Relaxed crystal structures

Sc3MgAg4 (P4/mmm), relaxed in r2SCAN:
{"group": "P4/mmm", "cell": {"a": 3.387, "c": 13.583}, "sites": [["Sc", "1a", 0, 0, 0], ["Sc", "2g", 0, 0, 0.2543], ["Mg", "1b", 0, 0, 0.5], ["Ag", "2h", 0.5, 0.5, 0.1278], ["Ag", "2h", 0.5, 0.5, 0.3794]]}

Sc3MgCd4 (P4/mmm), relaxed in r2SCAN:
{"group": "P4/mmm", "cell": {"a": 3.445, "c": 14.503}, "sites": [["Sc", "1a", 0, 0, 0], ["Sc", "2g", 0, 0, 0.251], ["Mg", "1b", 0, 0, 0.5], ["Cd", "2h", 0.5, 0.5, 0.1226], ["Cd", "2h", 0.5, 0.5, 0.3774]]}

Sc3MgAg4 (P4/mmm), relaxed in PBEsol:
{"group": "P4/mmm", "cell": {"a": 3.36, "c": 13.458}, "sites": [["Sc", "1a", 0, 0, 0], ["Sc", "2g", 0, 0, 0.2536], ["Mg", "1b", 0, 0, 0.5], ["Ag", "2h", 0.5, 0.5, 0.1278], ["Ag", "2h", 0.5, 0.5, 0.3778]]}

Sc2Mg2Ti (I4/mmm), relaxed in r2SCAN:
{"group": "I4/mmm", "cell": {"a": 3.218, "c": 21.525}, "sites": [["Sc", "4e", 0, 0, 0.4065], ["Mg", "4e", 0, 0, 0.201], ["Ti", "2a", 0, 0, 0]]}

Sc6Mg2N (Fm-3m), relaxed in r2SCAN:
{"group": "Fm-3m", "cell": {"a": 9.134}, "sites": [["Sc", "24e", 0.2423, 0, 0], ["Mg", "8c", 0.25, 0.25, 0.25], ["N", "4a", 0, 0, 0]]}

Sc4Mg3Zn (P4/mmm), relaxed in r2SCAN:
{"group": "P4/mmm", "cell": {"a": 3.461, "c": 14.698}, "sites": [["Sc", "2g", 0, 0, 0.1305], ["Sc", "2g", 0, 0, 0.3925], ["Mg", "1c", 0.5, 0.5, 0], ["Mg", "2h", 0.5, 0.5, 0.2595], ["Zn", "1d", 0.5, 0.5, 0.5]]}

Sc4Mg3Al (P4/mmm), relaxed in r2SCAN:
{"group": "P4/mmm", "cell": {"a": 3.492, "c": 14.524}, "sites": [["Sc", "2g", 0, 0, 0.1312], ["Sc", "2g", 0, 0, 0.3871], ["Mg", "1c", 0.5, 0.5, 0], ["Mg", "2h", 0.5, 0.5, 0.2584], ["Al", "1d", 0.5, 0.5, 0.5]]}

Sc3MgNi4 (R-3m), relaxed in r2SCAN:
{"group": "R-3m", "cell": {"a": 4.408, "c": 21.571}, "sites": [["Sc", "3a", 0, 0, 0], ["Sc", "6c", 0, 0, 0.2463], ["Mg", "3b", 0, 0, 0.5], ["Ni", "6c", 0, 0, 0.1227], ["Ni", "6c", 0, 0, 0.3734]]}

Sc3MgCu4 (P4/mmm), relaxed in r2SCAN:
{"group": "P4/mmm", "cell": {"a": 3.21, "c": 12.88}, "sites": [["Sc", "1a", 0, 0, 0], ["Sc", "2g", 0, 0, 0.2535], ["Mg", "1b", 0, 0, 0.5], ["Cu", "2h", 0.5, 0.5, 0.1283], ["Cu", "2h", 0.5, 0.5, 0.3771]]}

Sc3MgAg4 (Im-3m), relaxed in r2SCAN:
{"group": "Im-3m", "cell": {"a": 6.784}, "sites": [["Mg", "2a", 0, 0, 0], ["Sc", "6b", 0, 0.5, 0.5], ["Ag", "8c", 0.25, 0.25, 0.25]]}

Sc3MgAg4 (I4/mmm), no spin, relaxed in r2SCAN:
{"group": "I4/mmm", "cell": {"a": 4.797, "c": 13.526}, "sites": [["Sc", "2a", 0, 0, 0], ["Sc", "4e", 0, 0, 0.2558], ["Mg", "2b", 0, 0, 0.5], ["Ag", "8g", 0, 0.5, 0.1247]]}
